Relaxed surfaces of SrCu7O12 (Im-3)

Miller indices refer to the conventional cell with roughly a = 7.4 Å. A slab's termination, or an adsorbate's site, needn't be the most stable one. Unless it was free, the lattice is the bulk crystal's, which may come from another functional.

A (110) slab (28 Cu, 48 O and 4 Sr atoms), relaxed in RPBE with the first 32 atoms held:
80
Lattice="7.4511 0 0 0 10.5374 0 0 0 25.1927" pbc="T T F"
O 0 0.745 11.192
O 3.726 6.013 11.192
Cu 1.863 0 11.25
Cu 5.588 0 11.25
Cu 0 2.634 11.25
Cu 3.726 2.634 11.25
O 0 4.524 11.308
Cu 1.863 5.269 11.25
Cu 5.588 5.269 11.25
Cu 0 7.903 11.25
Cu 3.726 7.903 11.25
O 3.726 9.793 11.308
O 2.43 1.661 12.224
O 5.021 1.661 12.224
O 1.295 6.929 12.224
O 6.156 6.929 12.224
O 2.348 4.353 12.969
O 5.103 4.353 12.969
O 1.377 9.622 12.969
O 6.074 9.622 12.969
O 0 2.692 13.14
O 3.726 7.961 13.14
Cu 0 0 13.885
Sr 3.726 0 13.885
Cu 1.863 2.634 13.885
Cu 5.588 2.634 13.885
Sr 0 5.269 13.885
Cu 3.726 5.269 13.885
Cu 1.863 7.903 13.885
Cu 5.588 7.903 13.885
O 3.726 2.576 14.629
O 0 7.845 14.629
O 1.379 4.11 7.734
O 6.072 4.11 7.734
O 2.346 9.379 7.734
O 5.105 9.379 7.734
O 3.726 2.717 7.89
O 0 7.986 7.89
Cu 0 5.096 8.534
Sr 3.726 5.133 8.518
Sr 0 10.402 8.518
Cu 3.726 10.364 8.534
Cu 1.92 2.591 8.666
Cu 5.531 2.591 8.666
Cu 1.805 7.859 8.666
Cu 5.646 7.859 8.666
O 2.31 0.849 9.315
O 5.141 0.849 9.315
O 0 2.393 9.298
O 1.416 6.118 9.315
O 6.035 6.118 9.315
O 3.726 7.662 9.298
O 2.435 3.648 10.348
O 5.016 3.648 10.348
O 1.291 8.916 10.348
O 6.16 8.916 10.348
O 1.37 0.948 14.747
O 6.081 0.948 14.747
O 2.356 6.216 14.747
O 5.095 6.216 14.747
O 1.299 3.654 15.712
O 6.152 3.654 15.712
O 2.427 8.922 15.712
O 5.024 8.922 15.712
Cu 3.726 2.519 16.526
Cu 0 7.788 16.526
Cu 0 2.558 16.555
Cu 1.951 5.241 16.572
Cu 5.5 5.241 16.572
Cu 3.726 7.827 16.555
Cu 1.775 10.51 16.572
Cu 5.676 10.51 16.572
O 3.726 0.673 16.68
O 0 5.941 16.68
O 3.726 4.342 16.865
O 0 9.611 16.865
O 1.318 1.561 17.398
O 6.133 1.561 17.398
O 2.408 6.83 17.398
O 5.043 6.83 17.398

A (110) slab (28 Cu, 48 O and 4 Sr atoms), relaxed in RPBE with the first 40 atoms held:
80
Lattice="7.4511 0 0 0 10.5374 0 0 0 25.1927" pbc="T T F"
O 1.379 4.11 6.484
O 6.072 4.11 6.484
O 2.346 9.379 6.484
O 5.105 9.379 6.484
O 3.726 2.717 6.64
O 0 7.986 6.64
Cu 0 5.096 7.284
Sr 3.726 5.133 7.268
Sr 0 10.402 7.268
Cu 3.726 10.364 7.284
Cu 1.92 2.591 7.416
Cu 5.531 2.591 7.416
Cu 1.805 7.859 7.416
Cu 5.646 7.859 7.416
O 0 2.393 8.048
O 3.726 7.662 8.048
O 2.31 0.849 8.065
O 5.141 0.849 8.065
O 1.416 6.118 8.065
O 6.035 6.118 8.065
O 2.435 3.648 9.098
O 5.016 3.648 9.098
O 1.291 8.916 9.098
O 6.16 8.916 9.098
O 0 0.745 9.942
O 3.726 6.013 9.942
Cu 1.863 0 10
Cu 5.588 0 10
Cu 0 2.634 10
Cu 3.726 2.634 10
Cu 1.863 5.269 10
Cu 5.588 5.269 10
Cu 0 7.903 10
Cu 3.726 7.903 10
O 0 4.524 10.058
O 3.726 9.793 10.058
O 2.43 1.661 10.974
O 5.021 1.661 10.974
O 1.295 6.929 10.974
O 6.156 6.929 10.974
O 2.325 4.381 11.814
O 5.126 4.381 11.814
O 1.4 9.65 11.814
O 6.051 9.65 11.814
O 0 2.777 11.907
O 3.726 8.046 11.907
Cu 0 0.097 12.614
Cu 1.867 2.682 12.645
Cu 5.584 2.682 12.645
Cu 3.726 5.366 12.614
Cu 1.858 7.951 12.645
Cu 5.593 7.951 12.645
Sr 3.726 0.042 12.727
Sr 0 5.311 12.727
O 3.726 2.599 13.434
O 0 7.868 13.434
O 1.359 1.041 13.5
O 6.092 1.041 13.5
O 2.367 6.31 13.5
O 5.084 6.31 13.5
O 1.311 3.731 14.575
O 6.14 3.731 14.575
O 2.414 8.999 14.575
O 5.037 8.999 14.575
Cu 3.726 2.601 15.322
Cu 0 7.87 15.322
Cu 1.779 0.048 15.403
Cu 5.672 0.048 15.403
Cu 0 2.646 15.391
Cu 1.946 5.317 15.403
Cu 5.505 5.317 15.403
Cu 3.726 7.915 15.391
O 3.726 0.753 15.501
O 0 6.022 15.501
O 3.726 4.429 15.666
O 0 9.697 15.666
O 1.313 1.633 16.214
O 6.138 1.633 16.214
O 2.413 6.901 16.214
O 5.038 6.901 16.214

A (110) slab (28 Cu, 48 O and 4 Sr atoms), relaxed in RPBE with the first 40 atoms held:
80
Lattice="7.4511 0 0 0 10.5374 0 0 0 25.1927" pbc="T T F"
O 1.318 1.561 6.545
O 6.133 1.561 6.545
O 2.408 6.83 6.545
O 5.043 6.83 6.545
O 3.726 4.342 7.078
O 0 9.611 7.078
O 3.726 0.673 7.263
O 0 5.941 7.263
Cu 3.726 2.519 7.417
Cu 0 2.558 7.387
Cu 1.951 5.241 7.371
Cu 5.5 5.241 7.371
Cu 0 7.788 7.417
Cu 3.726 7.827 7.387
Cu 1.775 10.51 7.371
Cu 5.676 10.51 7.371
O 1.299 3.654 8.231
O 6.152 3.654 8.231
O 2.427 8.922 8.231
O 5.024 8.922 8.231
O 1.37 0.948 9.195
O 6.081 0.948 9.195
O 2.356 6.216 9.195
O 5.095 6.216 9.195
O 3.726 2.576 9.314
O 0 7.845 9.314
Cu 0 0 10.058
Sr 3.726 0 10.058
Cu 1.863 2.634 10.058
Cu 5.588 2.634 10.058
Sr 0 5.269 10.058
Cu 3.726 5.269 10.058
Cu 1.863 7.903 10.058
Cu 5.588 7.903 10.058
O 0 2.692 10.803
O 3.726 7.961 10.803
O 2.348 4.353 10.974
O 5.103 4.353 10.974
O 1.377 9.622 10.974
O 6.074 9.622 10.974
O 2.446 1.634 11.769
O 5.005 1.634 11.769
O 1.279 6.903 11.769
O 6.172 6.903 11.769
Cu 3.726 2.706 12.632
Cu 0 7.975 12.632
Cu 1.865 0.023 12.718
Cu 5.586 0.023 12.718
Cu 0 2.625 12.728
O 0 4.519 12.706
Cu 1.86 5.291 12.718
Cu 5.591 5.291 12.718
Cu 3.726 7.894 12.728
O 3.726 9.787 12.706
O 0 0.752 12.773
O 3.726 6.02 12.773
O 2.44 3.679 13.584
O 5.011 3.679 13.584
O 1.285 8.947 13.584
O 6.166 8.947 13.584
O 2.306 0.863 14.666
O 5.145 0.863 14.666
O 0 2.397 14.672
O 1.419 6.132 14.666
O 6.032 6.132 14.666
O 3.726 7.665 14.672
Cu 1.924 2.603 15.294
Cu 5.527 2.603 15.294
Cu 1.802 7.871 15.294
Cu 5.649 7.871 15.294
Cu 0 5.108 15.431
Sr 3.726 5.147 15.448
Sr 0 10.416 15.448
Cu 3.726 10.376 15.431
O 3.726 2.735 16.066
O 0 8.003 16.066
O 1.381 4.122 16.225
O 6.07 4.122 16.225
O 2.344 9.391 16.225
O 5.107 9.391 16.225

A (110) slab with H added as an adsorbate (28 Cu, 1 H, 48 O and 4 Sr atoms), relaxed in RPBE with the first 40 atoms held:
81
Lattice="7.4511 0 0 0 10.5374 0 0 0 25.1927" pbc="T T F"
O 1.379 4.11 6.484
O 6.072 4.11 6.484
O 2.346 9.379 6.484
O 5.105 9.379 6.484
O 3.726 2.717 6.64
O 0 7.986 6.64
Cu 0 5.096 7.284
Sr 3.726 5.133 7.268
Sr 0 10.402 7.268
Cu 3.726 10.364 7.284
Cu 1.92 2.591 7.416
Cu 5.531 2.591 7.416
Cu 1.805 7.859 7.416
Cu 5.646 7.859 7.416
O 0 2.393 8.048
O 3.726 7.662 8.048
O 2.31 0.849 8.065
O 5.141 0.849 8.065
O 1.416 6.118 8.065
O 6.035 6.118 8.065
O 2.435 3.648 9.098
O 5.016 3.648 9.098
O 1.291 8.916 9.098
O 6.16 8.916 9.098
O 0 0.745 9.942
O 3.726 6.013 9.942
Cu 1.863 0 10
Cu 5.588 0 10
Cu 0 2.634 10
Cu 3.726 2.634 10
Cu 1.863 5.269 10
Cu 5.588 5.269 10
Cu 0 7.903 10
Cu 3.726 7.903 10
O 0 4.524 10.058
O 3.726 9.793 10.058
O 2.43 1.661 10.974
O 5.021 1.661 10.974
O 1.295 6.929 10.974
O 6.156 6.929 10.974
O 2.32 4.391 11.807
O 5.116 4.376 11.819
O 6.058 9.631 11.821
O 1.409 9.658 11.805
O 7.437 2.774 11.903
O 3.736 8.047 11.906
Cu 0 0.089 12.608
Cu 1.862 2.684 12.606
Cu 3.728 5.366 12.617
Cu 1.867 7.95 12.611
Sr 3.736 0.043 12.735
Cu 5.574 2.677 12.686
Sr 7.437 5.315 12.717
Cu 5.599 7.943 12.682
O 3.717 2.599 13.445
O 0.013 7.866 13.445
O 6.075 0.985 13.527
O 1.334 1.068 13.48
O 2.378 6.332 13.484
O 5.081 6.287 13.544
O 6.128 3.65 14.53
O 1.303 3.748 14.524
O 2.468 9.038 14.503
O 5.097 8.921 14.596
Cu 3.356 2.561 15.318
Cu 0.339 7.804 15.317
Cu 5.856 10.52 15.335
Cu 1.868 0.038 15.446
Cu 0.071 2.63 15.359
Cu 5.444 5.22 15.354
Cu 1.859 5.321 15.413
Cu 3.659 7.942 15.392
O 3.643 0.741 15.45
O 0.017 5.97 15.455
O 3.572 4.407 15.685
O 0.201 9.637 15.706
O 6.344 1.504 16.199
O 1.509 1.744 16.206
O 2.205 7.032 16.191
O 4.846 6.79 16.387
H 4.234 6.425 17.057

A (110) slab with H added as an adsorbate (28 Cu, 1 H, 48 O and 4 Sr atoms), relaxed in RPBE with the first 40 atoms held:
81
Lattice="7.4511 0 0 0 10.5374 0 0 0 25.1927" pbc="T T F"
O 1.318 1.561 6.545
O 6.133 1.561 6.545
O 2.408 6.83 6.545
O 5.043 6.83 6.545
O 3.726 4.342 7.078
O 0 9.611 7.078
O 3.726 0.673 7.263
O 0 5.941 7.263
Cu 3.726 2.519 7.417
Cu 0 2.558 7.387
Cu 1.951 5.241 7.371
Cu 5.5 5.241 7.371
Cu 0 7.788 7.417
Cu 3.726 7.827 7.387
Cu 1.775 10.51 7.371
Cu 5.676 10.51 7.371
O 1.299 3.654 8.231
O 6.152 3.654 8.231
O 2.427 8.922 8.231
O 5.024 8.922 8.231
O 1.37 0.948 9.195
O 6.081 0.948 9.195
O 2.356 6.216 9.195
O 5.095 6.216 9.195
O 3.726 2.576 9.314
O 0 7.845 9.314
Cu 0 0 10.058
Sr 3.726 0 10.058
Cu 1.863 2.634 10.058
Cu 5.588 2.634 10.058
Sr 0 5.269 10.058
Cu 3.726 5.269 10.058
Cu 1.863 7.903 10.058
Cu 5.588 7.903 10.058
O 0 2.692 10.803
O 3.726 7.961 10.803
O 2.348 4.353 10.974
O 5.103 4.353 10.974
O 1.377 9.622 10.974
O 6.074 9.622 10.974
O 2.439 1.648 11.782
O 4.999 1.64 11.777
O 1.276 6.896 11.772
O 6.17 6.905 11.763
Cu 3.723 2.715 12.648
Cu 0 7.973 12.635
Cu 1.87 0.018 12.715
Cu 5.588 0.029 12.719
Cu 0.011 2.627 12.745
O 0.005 4.521 12.704
Cu 1.858 5.296 12.724
Cu 5.59 5.29 12.701
Cu 3.724 7.899 12.731
O 3.728 9.791 12.702
O 0.005 0.755 12.802
O 3.72 6.025 12.784
O 2.436 3.696 13.616
O 5.019 3.688 13.588
O 1.291 8.944 13.583
O 6.166 8.954 13.583
O 6.035 6.162 14.619
O 2.34 0.861 14.65
O 5.158 0.874 14.681
O 0.019 2.436 14.703
O 1.406 6.138 14.68
O 3.728 7.68 14.681
Cu 1.977 2.574 15.314
Cu 5.534 2.612 15.317
Cu 1.804 7.875 15.307
Cu 5.649 7.889 15.305
Sr 3.765 5.168 15.402
Cu 7.394 5.17 15.445
Sr 0.007 10.417 15.407
Cu 3.741 10.378 15.443
O 3.734 2.741 16.078
O -0.001 8.008 16.084
O 2.344 9.401 16.228
O 5.12 9.401 16.248
O 6.047 4.161 16.267
O 1.34 4.183 16.399
H 0.838 3.807 17.146

A (110) slab (28 Cu, 48 O and 4 Sr atoms), relaxed in RPBE with the first 40 atoms held:
80
Lattice="7.4511 0 0 0 10.5374 0 0 0 25.1927" pbc="T T F"
O 1.379 4.11 6.484
O 6.072 4.11 6.484
O 2.346 9.379 6.484
O 5.105 9.379 6.484
O 3.726 2.717 6.64
O 0 7.986 6.64
Cu 0 5.096 7.284
Sr 3.726 5.133 7.268
Sr 0 10.402 7.268
Cu 3.726 10.364 7.284
Cu 1.92 2.591 7.416
Cu 5.531 2.591 7.416
Cu 1.805 7.859 7.416
Cu 5.646 7.859 7.416
O 0 2.393 8.048
O 3.726 7.662 8.048
O 2.31 0.849 8.065
O 5.141 0.849 8.065
O 1.416 6.118 8.065
O 6.035 6.118 8.065
O 2.435 3.648 9.098
O 5.016 3.648 9.098
O 1.291 8.916 9.098
O 6.16 8.916 9.098
O 0 0.745 9.942
O 3.726 6.013 9.942
Cu 1.863 0 10
Cu 5.588 0 10
Cu 0 2.634 10
Cu 3.726 2.634 10
Cu 1.863 5.269 10
Cu 5.588 5.269 10
Cu 0 7.903 10
Cu 3.726 7.903 10
O 0 4.524 10.058
O 3.726 9.793 10.058
O 2.43 1.661 10.974
O 5.021 1.661 10.974
O 1.295 6.929 10.974
O 6.156 6.929 10.974
O 2.297 4.427 11.832
O 5.108 4.364 11.848
O 1.428 9.694 11.834
O 0.005 2.804 11.902
O 3.723 8.076 11.904
O 6.066 9.637 11.855
Cu 1.829 2.697 12.542
Cu 1.9 7.964 12.544
Cu 7.436 0.122 12.629
Cu 3.744 5.392 12.624
Cu 5.548 2.705 12.736
Cu 5.635 7.972 12.735
Sr 3.72 0.085 12.802
Sr 0.016 5.348 12.793
O 1.305 1.135 13.482
O 3.557 2.638 13.49
O 5.129 6.294 13.547
O 2.43 6.406 13.484
O 0.17 7.904 13.488
O 6.06 1.032 13.554
O 6.13 3.774 14.553
O 5.047 9.042 14.566
O 1.369 3.775 14.841
O 2.354 9.044 14.849
Cu 2.748 2.451 15.202
Cu 0.974 7.717 15.204
Cu 5.203 5.257 15.371
Cu 5.97 10.523 15.382
O 3.479 0.798 15.53
Cu 7.371 2.713 15.516
O 0.245 6.064 15.525
Cu 3.802 7.982 15.523
Cu 1.758 0.072 15.714
Cu 1.965 5.339 15.71
O 3.601 4.441 15.866
O 0.124 9.711 15.872
O 6.204 1.542 16.254
O 4.971 6.808 16.254
O 1.366 1.802 16.383
O 2.356 7.067 16.385

A (110) slab with O added as an adsorbate (28 Cu, 49 O and 4 Sr atoms), relaxed in RPBE with the first 40 atoms held:
81
Lattice="7.4511 0 0 0 10.5374 0 0 0 25.1927" pbc="T T F"
O 1.379 4.11 6.484
O 6.072 4.11 6.484
O 2.346 9.379 6.484
O 5.105 9.379 6.484
O 3.726 2.717 6.64
O 0 7.986 6.64
Cu 0 5.096 7.284
Sr 3.726 5.133 7.268
Sr 0 10.402 7.268
Cu 3.726 10.364 7.284
Cu 1.92 2.591 7.416
Cu 5.531 2.591 7.416
Cu 1.805 7.859 7.416
Cu 5.646 7.859 7.416
O 0 2.393 8.048
O 3.726 7.662 8.048
O 2.31 0.849 8.065
O 5.141 0.849 8.065
O 1.416 6.118 8.065
O 6.035 6.118 8.065
O 2.435 3.648 9.098
O 5.016 3.648 9.098
O 1.291 8.916 9.098
O 6.16 8.916 9.098
O 0 0.745 9.942
O 3.726 6.013 9.942
Cu 1.863 0 10
Cu 5.588 0 10
Cu 0 2.634 10
Cu 3.726 2.634 10
Cu 1.863 5.269 10
Cu 5.588 5.269 10
Cu 0 7.903 10
Cu 3.726 7.903 10
O 0 4.524 10.058
O 3.726 9.793 10.058
O 2.43 1.661 10.974
O 5.021 1.661 10.974
O 1.295 6.929 10.974
O 6.156 6.929 10.974
O 2.337 4.4 11.837
O 5.114 4.4 11.837
O 1.403 9.635 11.803
O 6.048 9.635 11.803
O 0 2.768 11.898
O 3.726 8.028 11.908
Cu 0 0.081 12.599
Cu 1.873 2.677 12.648
Cu 5.578 2.677 12.648
Cu 1.855 7.942 12.635
Cu 5.596 7.942 12.635
Sr 3.726 0.026 12.698
Sr 0 5.303 12.722
Cu 3.726 5.383 12.668
O 3.726 2.545 13.438
O 0 7.838 13.402
O 1.356 1.015 13.491
O 6.095 1.015 13.491
O 2.387 6.333 13.595
O 5.064 6.333 13.595
O 1.287 3.675 14.464
O 6.164 3.675 14.464
O 2.38 8.957 14.542
O 5.071 8.957 14.542
Cu 3.726 2.484 15.332
Cu 0 2.586 15.326
Cu 0 7.851 15.264
Cu 3.726 7.929 15.281
Cu 1.773 0.023 15.375
Cu 5.678 0.023 15.375
Cu 1.93 5.168 15.426
Cu 5.521 5.168 15.426
O 3.726 0.656 15.484
O 0 6.005 15.534
O 0 9.669 15.644
O 3.726 4.29 15.666
O 1.333 1.624 16.188
O 6.118 1.624 16.188
O 2.599 6.71 16.508
O 4.852 6.71 16.508
O 3.726 6.353 17.304

A (110) slab with O added as an adsorbate (28 Cu, 49 O and 4 Sr atoms), relaxed in RPBE with the first 40 atoms held:
81
Lattice="7.4511 0 0 0 10.5374 0 0 0 25.1927" pbc="T T F"
O 1.379 4.11 6.484
O 6.072 4.11 6.484
O 2.346 9.379 6.484
O 5.105 9.379 6.484
O 3.726 2.717 6.64
O 0 7.986 6.64
Cu 0 5.096 7.284
Sr 3.726 5.133 7.268
Sr 0 10.402 7.268
Cu 3.726 10.364 7.284
Cu 1.92 2.591 7.416
Cu 5.531 2.591 7.416
Cu 1.805 7.859 7.416
Cu 5.646 7.859 7.416
O 0 2.393 8.048
O 3.726 7.662 8.048
O 2.31 0.849 8.065
O 5.141 0.849 8.065
O 1.416 6.118 8.065
O 6.035 6.118 8.065
O 2.435 3.648 9.098
O 5.016 3.648 9.098
O 1.291 8.916 9.098
O 6.16 8.916 9.098
O 0 0.745 9.942
O 3.726 6.013 9.942
Cu 1.863 0 10
Cu 5.588 0 10
Cu 0 2.634 10
Cu 3.726 2.634 10
Cu 1.863 5.269 10
Cu 5.588 5.269 10
Cu 0 7.903 10
Cu 3.726 7.903 10
O 0 4.524 10.058
O 3.726 9.793 10.058
O 2.43 1.661 10.974
O 5.021 1.661 10.974
O 1.295 6.929 10.974
O 6.156 6.929 10.974
O 2.315 4.418 11.836
O 5.136 4.418 11.837
O 1.4 9.673 11.827
O 6.051 9.672 11.828
O -0.001 2.812 11.917
O 3.725 8.043 11.922
Cu 0 0.135 12.629
Cu 1.866 2.706 12.613
Cu 5.585 2.706 12.616
Cu 3.725 5.398 12.647
Sr 3.724 0.08 12.747
Sr 0 5.346 12.727
Cu 1.857 7.979 12.661
Cu 5.593 7.978 12.66
O 3.725 2.622 13.421
O 1.356 1.108 13.501
O 6.093 1.106 13.503
O 0.001 7.939 13.45
O 2.366 6.335 13.561
O 5.084 6.337 13.561
O 2.402 9.124 14.637
O 5.047 9.129 14.639
O 1.344 3.908 14.771
O 6.119 3.914 14.763
Cu 3.718 2.714 15.269
Cu 7.446 8.076 15.345
Cu 1.78 0.189 15.441
Cu 5.666 0.194 15.437
O 3.715 0.851 15.517
Cu 0 2.825 15.496
Cu 1.823 5.577 15.475
Cu 5.63 5.576 15.478
Cu 3.727 8.092 15.477
O 7.45 6.259 15.623
O 0 9.88 15.679
O 3.73 4.62 15.958
O 1.275 1.74 16.267
O 6.166 1.748 16.26
O 2.39 7.115 16.302
O 5.065 7.118 16.303
O 3.726 3.665 16.916

A (110) slab with O added as an adsorbate (28 Cu, 49 O and 4 Sr atoms), relaxed in RPBE with the first 40 atoms held:
81
Lattice="7.4511 0 0 0 10.5374 0 0 0 25.1927" pbc="T T F"
O 1.318 1.561 6.545
O 6.133 1.561 6.545
O 2.408 6.83 6.545
O 5.043 6.83 6.545
O 3.726 4.342 7.078
O 0 9.611 7.078
O 3.726 0.673 7.263
O 0 5.941 7.263
Cu 3.726 2.519 7.417
Cu 0 2.558 7.387
Cu 1.951 5.241 7.371
Cu 5.5 5.241 7.371
Cu 0 7.788 7.417
Cu 3.726 7.827 7.387
Cu 1.775 10.51 7.371
Cu 5.676 10.51 7.371
O 1.299 3.654 8.231
O 6.152 3.654 8.231
O 2.427 8.922 8.231
O 5.024 8.922 8.231
O 1.37 0.948 9.195
O 6.081 0.948 9.195
O 2.356 6.216 9.195
O 5.095 6.216 9.195
O 3.726 2.576 9.314
O 0 7.845 9.314
Cu 0 0 10.058
Sr 3.726 0 10.058
Cu 1.863 2.634 10.058
Cu 5.588 2.634 10.058
Sr 0 5.269 10.058
Cu 3.726 5.269 10.058
Cu 1.863 7.903 10.058
Cu 5.588 7.903 10.058
O 0 2.692 10.803
O 3.726 7.961 10.803
O 2.348 4.353 10.974
O 5.103 4.353 10.974
O 1.377 9.622 10.974
O 6.074 9.622 10.974
O 2.424 1.68 11.747
O 4.99 1.662 11.753
O 6.171 6.909 11.809
O 1.3 6.922 11.887
Cu 3.711 2.746 12.621
Cu 1.845 0.041 12.735
Cu 5.566 0.038 12.696
Cu 7.427 2.656 12.726
O 0.023 4.569 12.727
Cu 1.869 5.275 12.671
Cu 5.577 5.316 12.743
Cu 3.716 7.926 12.733
Cu 7.431 7.952 12.737
O 3.696 9.814 12.671
O 7.432 0.774 12.769
O 3.69 6.044 12.876
O 2.433 3.742 13.602
O 5.005 3.71 13.58
O 6.127 8.975 13.602
O 1.241 8.93 13.761
O 2.235 0.925 14.548
O 5.077 0.911 14.573
O 7.38 2.473 14.649
O 3.741 7.764 14.65
O 6.022 6.194 14.828
Cu 1.823 2.63 15.257
Cu 5.422 2.613 15.278
Cu 5.53 7.986 15.35
Cu 1.724 8.131 15.449
Cu 3.647 10.512 15.397
Sr 7.345 0.014 15.466
Sr 3.769 5.172 15.537
O 1.396 6.213 15.454
Cu 7.272 5.078 15.753
O 3.622 2.715 16.039
O 7.159 8.228 16.188
O 4.98 9.539 16.247
O 2.281 9.671 16.307
O 1.236 3.982 16.353
O 5.893 4.034 16.364
O 1.953 6.647 16.674

A (110) slab with O added as an adsorbate (28 Cu, 49 O and 4 Sr atoms), relaxed in RPBE with the first 40 atoms held:
81
Lattice="7.4511 0 0 0 10.5374 0 0 0 25.1927" pbc="T T F"
O 1.318 1.561 6.545
O 6.133 1.561 6.545
O 2.408 6.83 6.545
O 5.043 6.83 6.545
O 3.726 4.342 7.078
O 0 9.611 7.078
O 3.726 0.673 7.263
O 0 5.941 7.263
Cu 3.726 2.519 7.417
Cu 0 2.558 7.387
Cu 1.951 5.241 7.371
Cu 5.5 5.241 7.371
Cu 0 7.788 7.417
Cu 3.726 7.827 7.387
Cu 1.775 10.51 7.371
Cu 5.676 10.51 7.371
O 1.299 3.654 8.231
O 6.152 3.654 8.231
O 2.427 8.922 8.231
O 5.024 8.922 8.231
O 1.37 0.948 9.195
O 6.081 0.948 9.195
O 2.356 6.216 9.195
O 5.095 6.216 9.195
O 3.726 2.576 9.314
O 0 7.845 9.314
Cu 0 0 10.058
Sr 3.726 0 10.058
Cu 1.863 2.634 10.058
Cu 5.588 2.634 10.058
Sr 0 5.269 10.058
Cu 3.726 5.269 10.058
Cu 1.863 7.903 10.058
Cu 5.588 7.903 10.058
O 0 2.692 10.803
O 3.726 7.961 10.803
O 2.348 4.353 10.974
O 5.103 4.353 10.974
O 1.377 9.622 10.974
O 6.074 9.622 10.974
O 1.296 6.902 11.748
O 2.458 1.638 11.766
O 5.02 1.644 11.776
O 6.181 6.88 11.775
Cu 3.735 2.705 12.648
Cu 0.009 7.954 12.626
Cu 1.857 0.027 12.711
Cu 7.424 2.625 12.743
O 7.445 4.517 12.69
Cu 1.872 5.283 12.691
Cu 5.612 5.278 12.741
Cu 3.741 7.88 12.717
O 3.711 9.768 12.683
Cu 5.58 10.528 12.704
O 7.444 0.754 12.798
O 3.762 6.007 12.769
O 2.434 3.671 13.58
O 5.023 3.671 13.65
O 1.284 8.948 13.57
O 6.166 8.904 13.575
O 5.1 0.751 14.527
O 1.472 6.16 14.54
O 2.272 0.844 14.637
O 7.394 2.479 14.696
O 6.053 6.093 14.731
O 3.742 7.669 14.659
Cu 5.42 2.448 15.295
Cu 1.9 2.595 15.284
Cu 5.66 7.849 15.296
Cu 1.832 7.88 15.261
Sr 3.68 5.15 15.378
Cu 3.7 10.319 15.374
Sr 7.447 10.398 15.417
Cu 0.145 5.231 15.505
O 3.687 2.692 16.046
O 0.024 7.976 16.051
O 1.473 4.16 16.242
O 2.335 9.378 16.23
O 5.106 9.379 16.2
O 6.27 4.63 16.798
O 6.075 3.339 16.919

A (110) slab (28 Cu, 48 O and 4 Sr atoms), relaxed in RPBE with the first 40 atoms held:
80
Lattice="7.4511 0 0 0 10.5374 0 0 0 25.1927" pbc="T T F"
O 1.318 1.561 6.545
O 6.133 1.561 6.545
O 2.408 6.83 6.545
O 5.043 6.83 6.545
O 3.726 4.342 7.078
O 0 9.611 7.078
O 3.726 0.673 7.263
O 0 5.941 7.263
Cu 3.726 2.519 7.417
Cu 0 2.558 7.387
Cu 1.951 5.241 7.371
Cu 5.5 5.241 7.371
Cu 0 7.788 7.417
Cu 3.726 7.827 7.387
Cu 1.775 10.51 7.371
Cu 5.676 10.51 7.371
O 1.299 3.654 8.231
O 6.152 3.654 8.231
O 2.427 8.922 8.231
O 5.024 8.922 8.231
O 1.37 0.948 9.195
O 6.081 0.948 9.195
O 2.356 6.216 9.195
O 5.095 6.216 9.195
O 3.726 2.576 9.314
O 0 7.845 9.314
Cu 0 0 10.058
Sr 3.726 0 10.058
Cu 1.863 2.634 10.058
Cu 5.588 2.634 10.058
Sr 0 5.269 10.058
Cu 3.726 5.269 10.058
Cu 1.863 7.903 10.058
Cu 5.588 7.903 10.058
O 0 2.692 10.803
O 3.726 7.961 10.803
O 2.348 4.353 10.974
O 5.103 4.353 10.974
O 1.377 9.622 10.974
O 6.074 9.622 10.974
O 2.443 1.639 11.769
O 5.003 1.637 11.768
O 1.278 6.907 11.77
O 6.17 6.908 11.769
Cu 3.724 2.711 12.633
Cu 7.449 7.98 12.634
Cu 1.863 0.027 12.718
Cu 5.584 0.026 12.719
Cu 7.449 2.628 12.729
O 7.449 4.523 12.707
Cu 1.858 5.295 12.719
Cu 5.588 5.296 12.718
Cu 3.722 7.897 12.73
O 3.724 9.791 12.706
O 7.449 0.755 12.777
O 3.723 6.024 12.78
O 2.437 3.683 13.585
O 5.011 3.682 13.583
O 1.287 8.951 13.584
O 6.164 8.952 13.586
O 2.302 0.87 14.664
O 5.14 0.871 14.664
O 7.448 2.405 14.672
O 1.415 6.14 14.669
O 6.027 6.139 14.667
O 3.722 7.675 14.673
Cu 1.92 2.61 15.294
Cu 5.522 2.61 15.294
Cu 1.797 7.88 15.298
Cu 5.647 7.879 15.295
Cu 7.447 5.116 15.433
Sr 3.721 5.155 15.449
Cu 3.721 10.386 15.432
Sr 7.447 10.425 15.448
O 3.721 2.741 16.065
O 7.447 8.012 16.069
O 1.377 4.129 16.224
O 6.064 4.129 16.225
O 2.34 9.4 16.226
O 5.104 9.4 16.224
